Relaxed structures: Fm-3m ScAs(100) on Fm-3m PaN(100)

4 cells of ScAs(100) on 5 of PaN(100), with [01-1] along [01-3]; the film is strained by +0.9% and +0.9% in the plane and −0.2% along its normal. The learned potential PET-MAD placed the film on the substrate, for up to three pairs of terminations. DFT then relaxed up to 6 Å on each side of the interface, with the rest of the substrate held and the rest of the film rigid, and the same atoms of each slab alone.

The interface (20 As, 25 N, 25 Pa and 20 Sc atoms), relaxed in r2SCAN+rVV10:
90
Lattice="3.4898 6.9796 0 -6.9796 3.4898 0 0 0 38.4" pbc="T T F"
N -1.776 1.745 7.32
N -5.266 5.235 7.32
N -1.776 5.235 7.32
N 1.714 5.235 7.32
N -1.776 8.725 7.32
Pa -3.498 3.482 7.397
Pa -0.008 3.482 7.397
Pa -3.498 6.972 7.397
Pa -0.008 6.972 7.397
Pa 3.482 6.972 7.397
N -3.5 3.489 9.687
N -0.011 3.489 9.687
N -3.5 6.979 9.687
N -0.011 6.979 9.687
N 3.479 6.979 9.687
Pa -1.746 1.738 9.779
Pa -5.236 5.227 9.779
Pa -1.747 5.227 9.779
Pa 1.743 5.227 9.779
Pa -1.747 8.717 9.779
Pa 0 0 12.23
N -1.745 1.745 12.23
Pa -3.49 3.49 12.23
Pa 0 3.49 12.23
N -5.235 5.235 12.23
N -1.745 5.235 12.23
N 1.745 5.235 12.23
Pa -3.49 6.98 12.23
Pa 0 6.98 12.23
N -1.745 8.725 12.23
Pa -1.746 1.746 14.626
N -3.475 3.496 14.719
N 0.007 3.475 14.72
Pa -5.24 5.244 14.68
Pa -1.754 5.23 14.681
Pa 1.755 5.241 14.68
N -3.489 6.98 14.713
N -0.005 6.994 14.716
N 3.476 6.975 14.718
Pa -1.739 8.716 14.683
N -1.735 1.738 16.872
N -1.903 5.174 17.143
N 1.894 5.285 17.136
N -5.291 5.386 17.134
N -1.68 8.561 17.149
Pa -3.584 3.401 17.164
Pa -6.892 3.583 17.163
Pa -0.089 3.582 17.164
Pa 0.091 6.888 17.164
Pa -3.488 6.981 17.17
As -1.751 1.751 19.757
As -5.24 3.498 19.885
As -0.004 5.241 19.886
As -3.498 6.985 20.078
Sc 0.92 2.556 20.2
Sc -2.554 4.425 20.193
Sc 2.546 6.058 20.198
Sc -0.936 7.927 20.192
Sc -1.752 1.751 22.792
As 0.858 2.619 22.792
Sc -5.24 3.495 22.806
As -2.619 4.36 22.789
Sc -0.006 5.241 22.806
As 2.608 6.122 22.791
Sc -3.495 6.985 22.834
As -0.87 7.862 22.788
As -1.751 1.75 25.509
Sc 0.867 2.623 25.509
As -5.24 3.495 25.509
Sc -2.623 4.368 25.509
As -0.006 5.24 25.509
Sc 2.612 6.112 25.509
As -3.496 6.985 25.509
Sc -0.878 7.857 25.509
Sc -1.751 1.753 28.241
As 0.863 2.625 28.218
Sc -5.241 3.498 28.241
As -2.627 4.37 28.218
Sc -0.007 5.243 28.241
As 2.608 6.114 28.218
Sc -3.496 6.988 28.241
As -0.882 7.859 28.218
Sc 0.862 2.628 30.847
Sc -2.628 4.373 30.847
Sc 2.607 6.118 30.847
Sc -0.883 7.863 30.847
As -1.753 1.753 31.026
As -5.242 3.498 31.026
As -0.008 5.243 31.026
As -3.498 6.988 31.026

The strained slab of Fm-3m ScAs(100) alone (20 As and 20 Sc atoms), relaxed in r2SCAN+rVV10:
40
Lattice="3.4898 6.9796 0 -6.9796 3.4898 0 0 0 25.6" pbc="T T F"
As -1.75 1.748 7.269
As -5.24 3.493 7.269
As -0.005 5.238 7.269
As -3.495 6.983 7.269
Sc 0.867 2.621 7.454
Sc -2.622 4.366 7.454
Sc 2.612 6.111 7.454
Sc -0.878 7.856 7.454
Sc -1.748 1.747 10.052
As 0.869 2.62 10.095
Sc -5.238 3.492 10.052
As -2.621 4.365 10.095
Sc -0.004 5.237 10.052
As 2.614 6.11 10.095
Sc -3.493 6.982 10.052
As -0.876 7.854 10.095
As -1.746 1.746 12.801
Sc 0.871 2.618 12.801
As -5.236 3.491 12.801
Sc -2.619 4.363 12.801
As -0.001 5.236 12.801
Sc 2.616 6.108 12.801
As -3.491 6.98 12.801
Sc -0.874 7.853 12.801
Sc -1.747 1.748 15.532
As 0.868 2.62 15.509
Sc -5.237 3.493 15.532
As -2.622 4.365 15.509
Sc -0.002 5.238 15.532
As 2.613 6.11 15.509
Sc -3.492 6.983 15.532
As -0.877 7.855 15.509
Sc 0.866 2.624 18.139
Sc -2.624 4.369 18.139
Sc 2.611 6.114 18.139
Sc -0.879 7.859 18.139
As -1.748 1.749 18.317
As -5.238 3.494 18.317
As -0.003 5.238 18.317
As -3.493 6.983 18.317
